Relaxed structures from a DFT study of the reaction O-H* + Zr(NMe2)4 → O-Zr(NMe2)3* + HNMe2 (first ligand exchange) on hydroxylated α-Al2O3(0001), with 15.3 bridging OH per nm²

They can include metastable forms and reference structures, such as a clean host or a free molecule. Learned potentials proposed many of the starting structures, and made any amorphous part.

A molecule (C8H24N4Zr), relaxed in r2SCAN+rVV10:
37
C8H24N4Zr
Zr -0.001 -0.013 -0.004
C -1.74 0.119 -2.426
N -1.789 0.265 -0.986
C -3.126 0.517 -0.505
H -2.377 -0.705 -2.782
H -2.066 1.034 -2.943
H -0.717 -0.095 -2.76
H -3.542 1.445 -0.927
H -3.13 0.611 0.583
H -3.819 -0.296 -0.774
C 2.296 -1.931 -1.171
N 0.957 -1.7 -0.689
C 0.123 -2.88 -0.789
H 2.305 -2.242 -2.228
H 2.894 -1.022 -1.086
H 2.802 -2.725 -0.6
H -0.895 -2.668 -0.438
H 0.511 -3.71 -0.179
H 0.04 -3.244 -1.825
C 0.994 2.747 -1.252
N 1.18 1.639 -0.346
C 2.324 1.827 0.522
H 0.119 2.581 -1.885
H 1.865 2.887 -1.909
H 0.841 3.696 -0.714
H 2.425 0.988 1.219
H 3.263 1.896 -0.047
H 2.238 2.745 1.124
C -0.734 0.958 2.722
N -0.331 -0.239 2.014
C -0.133 -1.361 2.9
H -0.847 1.801 2.029
H -1.698 0.828 3.236
H 0.004 1.258 3.481
H 0.18 -2.241 2.335
H 0.64 -1.154 3.656
H -1.054 -1.617 3.445

A slab (Al49C8H45N4O84Zr), relaxed in r2SCAN+rVV10 with the first 35 atoms held:
191
Lattice="12.5758 0 0 -6.2879 10.891 0 0 0 25" pbc="T T F"
Al 0.001 0 6
Al 8.085 1.556 6
Al 3.594 3.112 6
Al -0.897 4.668 6
Al 7.187 6.224 6
Al 2.696 7.78 6
Al -1.796 9.335 6
O 11.002 0.59 6.137
O 1.299 1.069 6.137
O 3.871 1.453 6.137
O 6.511 2.146 6.137
O 9.383 2.625 6.137
O -0.621 3.009 6.137
O 2.019 3.702 6.137
O 4.892 4.181 6.137
O 7.464 4.565 6.137
O -2.472 5.258 6.137
O 0.401 5.737 6.137
O 2.972 6.121 6.137
O 5.612 6.814 6.137
O -4.091 7.293 6.137
O -1.519 7.677 6.137
O 1.121 8.369 6.137
O 3.994 8.848 6.137
O 6.565 9.233 6.137
O -3.37 9.925 6.137
O -0.498 10.404 6.137
O 2.074 10.789 6.137
Al 5.391 1.038 7.002
Al 0.899 2.594 7.002
Al 8.984 4.149 7.002
Al 4.492 5.705 7.002
Al 0.001 7.261 7.002
Al -4.491 8.817 7.002
Al 3.594 10.373 7.002
Al 2.695 0.517 7.283
Al 10.78 2.073 7.28
Al 6.29 3.631 7.281
Al 1.796 5.188 7.278
Al -2.694 6.744 7.282
Al 5.392 8.298 7.281
Al 0.897 9.855 7.28
O 4.272 0.071 8.284
O 6.785 0.561 8.276
O 9.597 0.932 8.276
O -0.215 1.62 8.282
O 2.296 2.118 8.283
O 5.103 2.491 8.285
O 7.871 3.175 8.279
O 10.388 3.667 8.283
O 0.613 4.043 8.278
O 3.378 4.734 8.275
O 5.892 5.223 8.277
O 8.706 5.597 8.279
O -1.114 6.29 8.282
O 1.396 6.785 8.274
O 4.208 7.154 8.275
O 6.975 7.841 8.279
O -3.091 8.34 8.278
O -0.287 8.715 8.28
O 2.475 9.401 8.277
O 4.993 9.892 8.274
O -4.775 10.267 8.279
Al 8.084 1.553 9.148
Al 3.592 3.119 9.147
Al -0.894 4.668 9.15
Al 7.195 6.22 9.15
Al 2.694 7.779 9.143
Al -1.801 9.338 9.156
Al 6.291 10.884 9.151
Al 5.377 1.044 9.617
Al 0.903 2.583 9.607
Al 8.989 4.148 9.616
Al 4.497 5.713 9.605
Al -0.013 7.27 9.611
Al -4.487 8.81 9.622
Al 3.589 10.367 9.607
O 2.957 6.341 10.438
O 3.806 8.735 10.449
O 8.357 0.126 10.455
O 11.183 0.463 10.459
O 1.104 0.954 10.469
O 3.848 1.686 10.475
O 6.692 2.038 10.466
O 9.204 2.517 10.467
O -0.595 3.219 10.488
O 2.194 3.627 10.462
O 4.691 4.084 10.477
O 7.469 4.78 10.459
O -2.27 5.133 10.474
O 0.222 5.629 10.458
O 5.812 6.695 10.451
O 8.318 7.178 10.472
O -1.523 7.906 10.466
O 1.297 8.258 10.472
O 6.56 9.436 10.467
O -3.191 9.817 10.477
O -0.688 10.308 10.466
Al 1.798 5.236 11.337
Al 2.679 0.528 11.431
Al 10.787 2.047 11.383
Al 6.29 3.631 11.389
Al -2.664 6.729 11.422
Al 5.386 8.261 11.415
Al 0.898 9.869 11.38
Al 8.065 1.584 11.72
Al 3.566 3.127 11.712
Al -0.897 4.655 11.724
Al 7.18 6.241 11.712
Al 2.698 7.82 11.711
Al -1.818 9.356 11.724
Al 6.25 10.844 11.716
O 4.208 7.313 12.497
O 6.935 0.457 12.61
O 9.601 1.09 12.565
O -0.441 1.464 12.635
O 2.348 2.091 12.57
O 5.098 2.662 12.558
O 7.657 3.099 12.629
H 1.063 3.426 12.635
O -2.001 3.509 12.615
O 6.027 5.114 12.575
H 3.953 5.273 12.618
O 8.7 5.748 12.578
O -1.286 6.17 12.564
O 6.775 7.749 12.629
O -2.929 8.213 12.623
O -0.264 8.891 12.579
O 2.267 9.34 12.602
O 5.11 9.746 12.588
H 3.032 9.941 12.638
O -4.774 10.44 12.579
O -2.237 10.881 12.628
H 4.783 0.625 12.675
H 0.424 1.896 12.656
H 8.394 3.732 12.661
O 0.681 4.32 12.696
O 3.172 4.686 12.666
O 1.59 6.682 12.668
H 0.696 7.074 12.656
H 7.522 8.37 12.659
H 7.34 0.173 13.433
H -1.608 3.212 13.439
H 6.377 4.851 13.429
H 4.133 7.035 13.444
H 9.764 1.345 13.473
H 5.283 2.793 13.486
H 8.839 6.009 13.488
H -0.851 6.299 13.47
H -2.563 7.987 13.481
H -0.154 9.23 13.468
H 5.387 9.431 13.451
H -4.586 10.694 13.483
H 2.349 2.376 13.571
Zr 1.864 5.267 14.747
H 2.79 8.449 14.72
H 1.08 1.195 14.947
H 0.024 2.594 14.942
N -0.143 6.167 14.928
H 5.711 6.527 14.944
N 2.086 3.064 14.954
H 4.961 4.93 14.99
N 3.601 6.523 14.973
H -2.24 5.976 15.123
H 0.8 8.043 15.082
H -1.355 4.455 15.169
H 4.471 8.426 15.23
C 0.967 2.217 15.345
H -0.951 8.085 15.335
H 4.136 3.235 15.41
C 4.877 5.95 15.373
C 3.499 7.926 15.364
H 3.506 1.588 15.488
C -1.309 5.502 15.482
C -0.037 7.49 15.518
C 3.264 2.643 15.697
H 0.865 2.121 16.431
H 3.204 8.084 16.41
H 5.031 5.899 16.459
H -1.344 5.532 16.577
H 0.118 7.456 16.607
H 3.14 2.758 16.783
H 0.183 4.04 16.9
N 1.896 5.286 16.865
H 3.516 6.502 17.451
C 0.889 4.521 17.573
C 2.738 5.882 17.874
H 1.342 3.73 18.195
H 0.306 5.157 18.259
H 3.225 5.114 18.5
H 2.151 6.511 18.566

A slab (Al49C8H45N4O84Zr), relaxed in r2SCAN+rVV10 with the first 35 atoms held:
191
Lattice="12.5758 0 0 -6.2879 10.891 0 0 0 25" pbc="T T F"
Al 0.001 0 6
Al 8.085 1.556 6
Al 3.594 3.112 6
Al -0.897 4.668 6
Al 7.187 6.224 6
Al 2.696 7.78 6
Al -1.796 9.335 6
O 11.002 0.59 6.137
O 1.299 1.069 6.137
O 3.871 1.453 6.137
O 6.511 2.146 6.137
O 9.383 2.625 6.137
O -0.621 3.009 6.137
O 2.019 3.702 6.137
O 4.892 4.181 6.137
O 7.464 4.565 6.137
O -2.472 5.258 6.137
O 0.401 5.737 6.137
O 2.972 6.121 6.137
O 5.612 6.814 6.137
O -4.091 7.293 6.137
O -1.519 7.677 6.137
O 1.121 8.369 6.137
O 3.994 8.848 6.137
O 6.565 9.233 6.137
O -3.37 9.925 6.137
O -0.498 10.404 6.137
O 2.074 10.789 6.137
Al 5.391 1.038 7.002
Al 0.899 2.594 7.002
Al 8.984 4.149 7.002
Al 4.492 5.705 7.002
Al 0.001 7.261 7.002
Al -4.491 8.817 7.002
Al 3.594 10.373 7.002
Al 2.695 0.517 7.281
Al 10.78 2.074 7.281
Al 6.29 3.632 7.281
Al 1.796 5.189 7.28
Al -2.694 6.743 7.283
Al 5.391 8.298 7.281
Al 0.898 9.855 7.28
O 4.272 0.071 8.281
O 6.786 0.563 8.276
O 9.598 0.933 8.275
O -0.215 1.622 8.281
O 2.296 2.119 8.284
O 5.104 2.492 8.282
O 7.871 3.177 8.28
O 10.389 3.668 8.285
O 0.614 4.044 8.284
O 3.376 4.732 8.278
O 5.891 5.223 8.277
O 8.705 5.597 8.281
O -1.113 6.289 8.285
O 1.395 6.784 8.275
O 4.207 7.154 8.276
O 6.975 7.84 8.279
O -3.091 8.338 8.276
O -0.286 8.715 8.278
O 2.475 9.401 8.277
O 4.993 9.892 8.271
O -4.775 10.267 8.277
Al 8.087 1.555 9.148
Al 3.594 3.118 9.144
Al 2.692 7.78 9.148
Al 6.289 10.883 9.147
Al -0.895 4.669 9.159
Al 7.193 6.218 9.153
Al -1.799 9.335 9.15
Al 5.383 1.045 9.611
Al 0.9 2.589 9.608
Al 8.99 4.151 9.618
Al 4.493 5.717 9.607
Al -0.011 7.267 9.615
Al -4.491 8.803 9.618
Al 3.589 10.368 9.606
O 2.953 6.341 10.441
O 3.805 8.738 10.447
O 8.357 0.129 10.453
O 11.184 0.467 10.455
O 1.106 0.955 10.463
O 3.855 1.69 10.467
O 6.69 2.041 10.468
O 9.203 2.518 10.468
O -0.597 3.221 10.493
O 2.192 3.618 10.482
O 4.696 4.086 10.475
O 7.467 4.781 10.464
O -2.271 5.134 10.479
O 0.221 5.631 10.472
O 5.812 6.695 10.45
O 8.317 7.177 10.475
O -1.523 7.903 10.466
O 1.299 8.26 10.47
O 6.56 9.438 10.46
O -3.188 9.813 10.464
O -0.689 10.309 10.46
Al 2.687 0.514 11.382
Al 10.784 2.049 11.386
Al 6.292 3.632 11.393
Al 1.797 5.239 11.364
Al -2.665 6.726 11.429
Al 5.383 8.263 11.416
Al 0.9 9.869 11.374
Al 8.063 1.585 11.721
Al 3.576 3.151 11.705
Al -0.896 4.659 11.74
Al 7.174 6.242 11.718
Al 2.704 7.823 11.719
Al -1.817 9.353 11.716
Al 6.252 10.848 11.711
O 2.353 2.071 12.548
O 4.215 7.315 12.496
O 4.049 -0.001 12.616
O 6.931 0.459 12.606
O 9.598 1.089 12.564
O -0.445 1.466 12.63
O 5.089 2.659 12.567
O 7.653 3.099 12.631
O -2.011 3.511 12.616
O 6.022 5.116 12.588
H 3.952 5.291 12.613
O 8.694 5.751 12.584
O -1.3 6.167 12.588
O 6.776 7.755 12.628
O -2.932 8.221 12.622
H 7.528 8.367 12.644
O -0.263 8.899 12.562
O 2.267 9.346 12.603
O 5.112 9.754 12.579
H 3.031 9.948 12.636
O -4.764 10.442 12.554
H 4.794 0.622 12.653
H 0.4 1.929 12.651
H 8.39 3.733 12.664
O 0.675 4.346 12.716
O 3.178 4.695 12.661
O 1.593 6.698 12.678
H 0.696 7.082 12.663
H 1.08 3.466 12.768
H 7.336 0.173 13.429
H 5.376 9.442 13.447
H 9.769 1.329 13.474
H 2.576 1.954 13.476
H 5.273 2.846 13.487
H -1.654 3.236 13.463
H 6.364 4.87 13.45
H 8.84 6.008 13.495
H -0.87 6.295 13.509
H 4.15 7.029 13.457
H -2.558 7.985 13.473
H -0.156 9.238 13.451
H -4.56 10.588 13.478
Zr 1.867 5.371 14.828
H 1.022 1.427 14.853
H -0.019 2.837 14.873
N -0.135 6.296 14.933
H 2.868 8.582 14.895
N 3.655 6.625 14.965
H 0.65 8.251 15.013
H 4.626 8.491 14.97
H 3.397 1.654 15.116
N 2.017 3.279 15.139
H -1.124 8.17 15.06
H 4.878 4.929 15.191
C 0.877 2.413 15.327
H -1.118 4.479 15.341
H 5.726 6.466 15.327
C 3.696 8.03 15.343
H 4.098 3.245 15.445
C -0.196 7.67 15.396
H -2.129 5.909 15.53
C 3.215 2.627 15.616
C 4.785 5.948 15.576
C -1.107 5.517 15.68
H 0.648 2.21 16.386
H 3.698 8.187 16.428
H -0.188 7.75 16.49
H 3.19 2.402 16.694
H 4.705 5.884 16.672
H -0.904 5.514 16.76
N 1.848 5.445 16.949
H 1.911 7.559 17.005
H 1.631 3.422 17.496
C 1.908 6.7 17.669
C 1.707 4.406 17.942
H 1.047 6.816 18.349
H 2.81 6.766 18.302
H 2.562 4.396 18.64
H 0.808 4.56 18.565

A slab (Al49C8H45N4O84Zr), relaxed in r2SCAN+rVV10 with the first 35 atoms held:
191
Lattice="12.5758 0 0 -6.2879 10.891 0 0 0 25" pbc="T T F"
Al 0.001 0 6
Al 8.085 1.556 6
Al 3.594 3.112 6
Al -0.897 4.668 6
Al 7.187 6.224 6
Al 2.696 7.78 6
Al -1.796 9.335 6
O 11.002 0.59 6.137
O 1.299 1.069 6.137
O 3.871 1.453 6.137
O 6.511 2.146 6.137
O 9.383 2.625 6.137
O -0.621 3.009 6.137
O 2.019 3.702 6.137
O 4.892 4.181 6.137
O 7.464 4.565 6.137
O -2.472 5.258 6.137
O 0.401 5.737 6.137
O 2.972 6.121 6.137
O 5.612 6.814 6.137
O -4.091 7.293 6.137
O -1.519 7.677 6.137
O 1.121 8.369 6.137
O 3.994 8.848 6.137
O 6.565 9.233 6.137
O -3.37 9.925 6.137
O -0.498 10.404 6.137
O 2.074 10.789 6.137
Al 5.391 1.038 7.002
Al 0.899 2.594 7.002
Al 8.984 4.149 7.002
Al 4.492 5.705 7.002
Al 0.001 7.261 7.002
Al -4.491 8.817 7.002
Al 3.594 10.373 7.002
Al 2.694 0.519 7.284
Al 10.781 2.074 7.28
Al 6.289 3.63 7.281
Al 1.798 5.186 7.281
Al -2.695 6.743 7.281
Al 5.393 8.299 7.281
Al 0.898 9.856 7.28
O 4.276 0.066 8.281
O 6.787 0.556 8.278
O 9.596 0.931 8.277
O -0.218 1.626 8.277
O 2.297 2.122 8.281
O 5.107 2.49 8.282
O 7.872 3.173 8.28
O 10.386 3.665 8.28
O 0.612 4.051 8.282
O 3.381 4.735 8.276
O 5.891 5.222 8.275
O 8.704 5.596 8.277
O -1.111 6.288 8.288
O 1.396 6.785 8.282
O 4.208 7.155 8.276
O 6.972 7.844 8.274
O -3.091 8.338 8.277
O -0.285 8.714 8.284
O 2.474 9.4 8.28
O 4.993 9.897 8.275
O -4.776 10.266 8.274
Al 8.085 1.55 9.15
Al 7.19 6.221 9.143
Al 2.699 7.78 9.145
Al 0.005 0.003 9.151
Al 3.598 3.118 9.159
Al -0.9 4.662 9.153
Al -1.805 9.338 9.152
Al 5.378 1.037 9.617
Al 0.909 2.589 9.61
Al 8.984 4.14 9.613
Al 4.496 5.704 9.607
Al -0.007 7.272 9.608
Al -4.493 8.823 9.616
Al 3.596 10.374 9.608
O 1.089 0.948 10.445
O 5.809 6.694 10.448
O 8.301 7.176 10.449
O 3.812 8.741 10.446
O 8.363 0.12 10.462
O 11.179 0.475 10.468
O 3.857 1.676 10.459
O 6.699 2.026 10.463
O 9.208 2.516 10.473
O -0.591 3.236 10.486
O 2.201 3.639 10.452
O 4.688 4.079 10.481
O 7.462 4.775 10.457
O -2.274 5.128 10.464
O 0.224 5.655 10.498
O 2.964 6.342 10.452
O -1.526 7.899 10.467
O 1.302 8.249 10.489
O 6.559 9.442 10.465
O -3.194 9.825 10.47
O -0.681 10.296 10.478
Al 10.803 2.067 11.396
Al 6.276 3.618 11.376
Al 1.819 5.227 11.357
Al -2.714 6.719 11.364
Al 5.4 8.275 11.41
Al 0.909 9.856 11.375
Al 2.658 0.564 11.455
Al 8.07 1.576 11.722
Al 3.532 3.074 11.741
Al -0.87 4.683 11.736
Al 7.156 6.232 11.707
Al 2.74 7.818 11.713
Al -1.841 9.363 11.711
Al 6.25 10.861 11.717
O 2.32 2.053 12.545
O 5.11 2.633 12.534
O 4.248 7.331 12.496
O 6.947 0.427 12.62
O 9.612 1.112 12.579
O -0.404 1.494 12.644
H 0.496 1.879 12.639
O 7.65 3.091 12.629
H 1.093 3.411 12.598
O -1.988 3.547 12.614
O 6.017 5.102 12.585
H 4.015 5.211 12.636
O 8.685 5.736 12.558
O -1.374 6.193 12.598
O 6.793 7.756 12.614
O -2.967 8.215 12.576
H 7.546 8.37 12.636
O -0.283 8.827 12.601
O 2.269 9.324 12.614
O 5.116 9.759 12.595
O -4.786 10.434 12.594
O -2.228 10.866 12.639
H 4.783 0.622 12.667
H 8.386 3.727 12.653
O 0.716 4.317 12.679
O 3.206 4.663 12.698
O 1.688 6.679 12.731
H -0.798 6.953 12.723
H 3.033 9.926 12.663
H 0.861 7.168 12.837
H 7.383 0.136 13.425
H -1.608 3.268 13.449
H 6.401 4.82 13.418
H 5.439 9.435 13.439
H 9.765 1.373 13.487
H 5.333 2.735 13.456
H 8.853 6.013 13.458
H 4.172 7.059 13.454
H -2.701 8.004 13.472
H -0.198 9.226 13.47
H -4.626 10.822 13.457
H 2.304 2.596 13.954
H -1.748 5.243 14.674
Zr 2.037 5.313 14.809
H 5.864 6.919 14.768
N 2.298 3.001 14.952
H -0.493 4.06 15.05
N 3.789 6.552 14.962
H -1.27 7.614 15.004
H 3.945 1.69 15.092
H 0.364 2.186 15.111
H 4.365 3.417 15.141
H 2.33 8.057 15.135
H 3.964 8.657 15.148
H 5.44 5.264 15.218
N 0.135 6.054 15.164
C -0.885 5.044 15.322
C 5.166 6.312 15.363
H 0.384 8.126 15.389
C 3.635 2.672 15.47
C 3.335 7.824 15.499
C -0.357 7.342 15.563
C 1.292 2.219 15.683
H 1.633 1.184 15.814
H -1.245 4.963 16.361
H 5.332 6.546 16.423
H 3.634 2.659 16.558
H -0.626 7.383 16.632
H 3.32 7.835 16.599
H 1.109 2.658 16.666
N 2.179 5.2 16.932
H 4.255 4.783 17.016
H 0.183 5.604 17.482
C 3.407 4.975 17.666
C 1.141 5.37 17.927
H 3.663 5.843 18.298
H 3.318 4.116 18.354
H 1.016 4.466 18.549
H 1.394 6.184 18.627

A slab (Al49C8H45N4O84Zr), relaxed in r2SCAN+rVV10 with the first 35 atoms held:
191
Lattice="12.5758 0 0 -6.2879 10.891 0 0 0 25" pbc="T T F"
Al 0.001 0 6
Al 8.085 1.556 6
Al 3.594 3.112 6
Al -0.897 4.668 6
Al 7.187 6.224 6
Al 2.696 7.78 6
Al -1.796 9.335 6
O 11.002 0.59 6.137
O 1.299 1.069 6.137
O 3.871 1.453 6.137
O 6.511 2.146 6.137
O 9.383 2.625 6.137
O -0.621 3.009 6.137
O 2.019 3.702 6.137
O 4.892 4.181 6.137
O 7.464 4.565 6.137
O -2.472 5.258 6.137
O 0.401 5.737 6.137
O 2.972 6.121 6.137
O 5.612 6.814 6.137
O -4.091 7.293 6.137
O -1.519 7.677 6.137
O 1.121 8.369 6.137
O 3.994 8.848 6.137
O 6.565 9.233 6.137
O -3.37 9.925 6.137
O -0.498 10.404 6.137
O 2.074 10.788 6.137
Al 5.39 1.038 7.002
Al 0.899 2.594 7.002
Al 8.984 4.149 7.002
Al 4.492 5.705 7.002
Al 0.001 7.261 7.002
Al -4.49 8.817 7.002
Al 3.594 10.373 7.002
Al 2.695 0.519 7.281
Al 10.78 2.075 7.28
Al 6.289 3.631 7.282
Al 1.798 5.187 7.28
Al -2.695 6.742 7.281
Al 5.391 8.298 7.282
Al 0.9 9.855 7.28
O 4.276 0.064 8.279
O 6.788 0.558 8.278
O 9.597 0.932 8.279
O -0.218 1.622 8.279
O 2.296 2.115 8.276
O 5.105 2.487 8.281
O 7.869 3.178 8.28
O 10.382 3.671 8.277
O 0.614 4.046 8.278
O 3.377 4.732 8.28
O 5.891 5.226 8.279
O 8.7 5.602 8.28
O -1.114 6.29 8.279
O 1.4 6.783 8.278
O 4.21 7.155 8.279
O 6.972 7.844 8.28
O -3.092 8.342 8.282
O -0.281 8.715 8.281
O 2.479 9.4 8.281
O 4.992 9.894 8.277
O -4.772 10.268 8.283
Al -0.897 4.667 9.147
Al -1.791 9.337 9.148
Al 8.085 1.554 9.152
Al 3.591 3.11 9.153
Al 7.187 6.222 9.154
Al 2.699 7.777 9.15
Al 6.286 10.89 9.152
Al 5.388 1.045 9.612
Al 0.895 2.595 9.607
Al 8.978 4.149 9.612
Al 4.492 5.701 9.613
Al 0.002 7.262 9.609
Al -4.492 8.821 9.613
Al 3.59 10.373 9.613
O 8.361 0.119 10.469
O 11.185 0.473 10.471
O 1.104 0.963 10.453
O 3.855 1.655 10.461
O 6.703 2.032 10.464
O 9.203 2.519 10.463
O -0.621 3.235 10.462
O 2.203 3.587 10.465
O 4.704 4.068 10.463
O 7.464 4.791 10.467
O -2.288 5.146 10.465
O 0.216 5.633 10.464
O 2.973 6.344 10.462
O 5.798 6.701 10.468
O 8.301 7.194 10.469
O -1.523 7.9 10.453
O 1.306 8.257 10.47
O 3.809 8.743 10.465
O 6.563 9.453 10.459
O -3.173 9.819 10.487
O -0.69 10.313 10.479
Al 2.671 0.519 11.378
Al 10.784 2.07 11.383
Al 6.288 3.627 11.408
Al 1.802 5.182 11.381
Al -2.694 6.742 11.375
Al 5.393 8.297 11.382
Al 0.901 9.85 11.397
Al -0.008 0.016 11.73
Al 8.068 1.579 11.72
Al 3.583 3.125 11.726
Al -0.919 4.687 11.716
Al 7.166 6.241 11.728
Al 2.676 7.8 11.721
Al -1.805 9.347 11.716
O 5.12 2.674 12.526
O -4.745 10.444 12.546
O 6.946 0.451 12.63
H 4.887 0.591 12.597
O 9.607 1.1 12.572
O -0.421 1.546 12.62
O 2.432 1.998 12.573
H 0.332 2.161 12.635
O 7.676 3.102 12.623
O -2.041 3.557 12.61
H 8.428 3.717 12.645
O 0.619 4.218 12.577
O 3.169 4.655 12.619
O 6.032 5.122 12.602
H 3.936 5.253 12.637
O 8.714 5.777 12.569
O -1.313 6.216 12.615
O 1.559 6.666 12.621
H -0.559 6.831 12.621
O 4.218 7.328 12.569
O 6.772 7.772 12.625
O -2.916 8.228 12.635
H 7.519 8.396 12.624
O -0.266 8.883 12.55
O 2.289 9.328 12.624
O 5.153 9.779 12.618
H 3.048 9.937 12.635
O -2.153 10.874 12.744
H 7.377 0.119 13.423
H -1.633 3.267 13.429
H 6.352 4.793 13.445
H 1.997 6.361 13.421
H -2.447 7.874 13.396
H 5.559 9.482 13.436
H 9.771 1.379 13.472
H 2.655 1.724 13.462
H 5.248 2.446 13.468
H 0.763 4.536 13.468
H 8.866 6.043 13.475
H 4.382 7.595 13.472
H -0.265 9.171 13.478
H -4.5 10.611 13.484
H 4.08 3.858 14.847
H -0.077 7.387 14.808
H -5.072 8.886 14.919
H 0.133 0.364 15.029
H 1.414 9.463 14.957
N 5.058 2.012 15.231
H 7.165 1.952 15.195
N -4.108 10.765 15.223
H 1.181 1.727 15.348
H 6.492 3.559 15.304
H -1.765 7.536 15.295
N -0.677 9.345 15.34
Zr 4.28 0.057 15.378
H 3.021 2.577 15.393
H -3.409 8.783 15.447
C 4.025 2.998 15.528
C -0.757 7.906 15.496
C 1.027 0.673 15.59
C 6.352 2.524 15.645
C -4.331 9.371 15.572
H 6.987 0.016 15.701
C 0.662 9.811 15.682
H -0.496 7.597 16.519
H 4.084 3.362 16.564
H -4.644 9.254 16.619
H 0.795 0.594 16.662
H 6.466 2.519 16.741
H 0.97 9.472 16.681
H 2.858 1.581 17.501
N -2.054 10.871 17.458
H -0.821 9.227 17.88
C 3.402 0.921 18.179
C -1.42 9.975 18.395
H 2.653 0.404 18.801
H 3.993 1.558 18.855
H -2.164 9.444 19.011
H -0.762 10.514 19.097

A slab (Al49H21O84), relaxed in r2SCAN+rVV10 with the first 35 atoms held:
154
Lattice="12.5758 0 0 -6.2879 10.891 0 0 0 25" pbc="T T F"
Al 0.001 0 6
Al 8.085 1.556 6
Al 3.594 3.112 6
Al -0.897 4.668 6
Al 7.187 6.224 6
Al 2.696 7.78 6
Al -1.796 9.335 6
O 11.002 0.59 6.137
O 1.299 1.069 6.137
O 3.871 1.453 6.137
O 6.511 2.146 6.137
O 9.383 2.625 6.137
O -0.621 3.009 6.137
O 2.019 3.702 6.137
O 4.892 4.181 6.137
O 7.464 4.565 6.137
O -2.472 5.258 6.137
O 0.401 5.737 6.137
O 2.972 6.121 6.137
O 5.612 6.814 6.137
O -4.091 7.293 6.137
O -1.519 7.677 6.137
O 1.121 8.369 6.137
O 3.994 8.848 6.137
O 6.565 9.233 6.137
O -3.37 9.925 6.137
O -0.498 10.404 6.137
O 2.074 10.788 6.137
Al 5.39 1.038 7.002
Al 0.899 2.594 7.002
Al 8.984 4.149 7.002
Al 4.492 5.705 7.002
Al 0.001 7.261 7.002
Al -4.49 8.817 7.002
Al 3.594 10.373 7.002
Al 2.695 0.521 7.281
Al 10.781 2.075 7.281
Al 6.288 3.631 7.281
Al 1.797 5.187 7.282
Al -2.695 6.741 7.28
Al 5.39 8.299 7.281
Al 0.9 9.854 7.28
O 4.277 0.064 8.283
O 6.789 0.556 8.28
O 9.599 0.933 8.278
O -0.215 1.625 8.282
O 2.298 2.117 8.278
O 5.106 2.487 8.278
O 7.868 3.175 8.28
O 10.381 3.67 8.279
O 0.613 4.048 8.281
O 3.376 4.733 8.28
O 5.889 5.226 8.275
O 8.698 5.599 8.278
O -1.116 6.29 8.282
O 1.397 6.783 8.279
O 4.207 7.157 8.277
O 6.97 7.846 8.278
O -3.092 8.336 8.279
O -0.286 8.711 8.281
O 2.481 9.4 8.28
O 4.995 9.897 8.278
O -4.772 10.269 8.278
Al 8.088 1.553 9.149
Al 7.184 6.221 9.148
Al -1.797 9.332 9.147
Al 0.006 0.005 9.152
Al 3.594 3.112 9.153
Al -0.9 4.667 9.155
Al 2.697 7.777 9.152
Al 5.386 1.036 9.612
Al 0.899 2.602 9.617
Al 8.975 4.147 9.611
Al 4.486 5.704 9.613
Al -0.002 7.26 9.608
Al -4.495 8.819 9.608
Al 3.601 10.374 9.609
O 8.367 0.122 10.457
O 11.189 0.483 10.468
O 1.116 0.968 10.466
O 3.869 1.674 10.464
O 6.694 2.026 10.47
O 9.195 2.52 10.467
O -0.619 3.24 10.473
O 2.198 3.597 10.472
O 4.707 4.072 10.459
O 7.454 4.784 10.46
O -2.294 5.143 10.466
O 0.203 5.644 10.479
O 2.973 6.346 10.462
O 5.796 6.703 10.461
O 8.289 7.185 10.457
O -1.523 7.891 10.477
O 1.305 8.262 10.462
O 3.818 8.745 10.462
O 6.57 9.462 10.462
O -3.183 9.813 10.463
O -0.678 10.289 10.476
Al 2.7 0.518 11.39
Al 10.781 2.079 11.39
Al 6.283 3.623 11.387
Al 1.793 5.205 11.421
Al -2.73 6.726 11.375
Al 5.406 8.307 11.389
Al 0.923 9.849 11.363
Al -0.017 0.03 11.724
Al 8.06 1.572 11.722
Al 3.566 3.142 11.721
Al -0.919 4.696 11.729
Al 7.14 6.238 11.721
Al 2.722 7.788 11.724
Al -1.818 9.345 11.712
O 4.256 7.32 12.549
O 6.943 0.414 12.609
O 9.601 1.1 12.569
O -0.422 1.549 12.63
O 2.449 1.997 12.604
O 5.107 2.647 12.566
O 7.654 3.088 12.629
O -2.047 3.558 12.611
H 8.407 3.704 12.649
O 0.61 4.259 12.607
O 3.163 4.654 12.613
O 6.028 5.102 12.61
O 8.675 5.754 12.556
O 1.616 6.685 12.639
O 6.775 7.771 12.622
O -2.968 8.228 12.584
H 7.539 8.372 12.634
O -0.273 8.817 12.604
O 2.28 9.316 12.608
O 5.145 9.787 12.605
H 3.03 9.935 12.643
O -4.765 10.442 12.571
O -2.205 10.858 12.632
H 4.825 0.597 12.653
H 0.328 2.167 12.667
H 3.892 5.29 12.682
O -1.405 6.19 12.654
H -0.804 6.937 12.73
H 0.82 7.221 12.716
H 7.37 0.136 13.423
H 2.827 1.738 13.447
H -1.642 3.281 13.437
H 6.428 4.822 13.436
H 5.522 9.494 13.437
H 9.771 1.36 13.474
H 5.269 2.922 13.468
H 0.817 4.644 13.461
H 8.878 5.971 13.464
H 4.378 7.501 13.48
H -2.683 7.984 13.466
H -0.15 9.211 13.471
H -4.608 10.717 13.473
